Relaxed crystal structures

Pa2NiSi3 (P-6m2), relaxed in r2SCAN:
{"group": "P-6m2", "cell": {"a": 4.023, "c": 7.666}, "sites": [["Pa", "2g", 0, 0, 0.2492], ["Ni", "1c", "1/3", "2/3", 0], ["Si", "1d", "1/3", "2/3", 0.5], ["Si", "1e", "2/3", "1/3", 0], ["Si", "1f", "2/3", "1/3", 0.5]]}

Ni2BeSi (P4/mmm), relaxed in r2SCAN:
{"group": "P4/mmm", "cell": {"a": 2.747, "c": 5.204}, "sites": [["Ni", "2h", 0.5, 0.5, 0.2471], ["Be", "1a", 0, 0, 0], ["Si", "1b", 0, 0, 0.5]]}
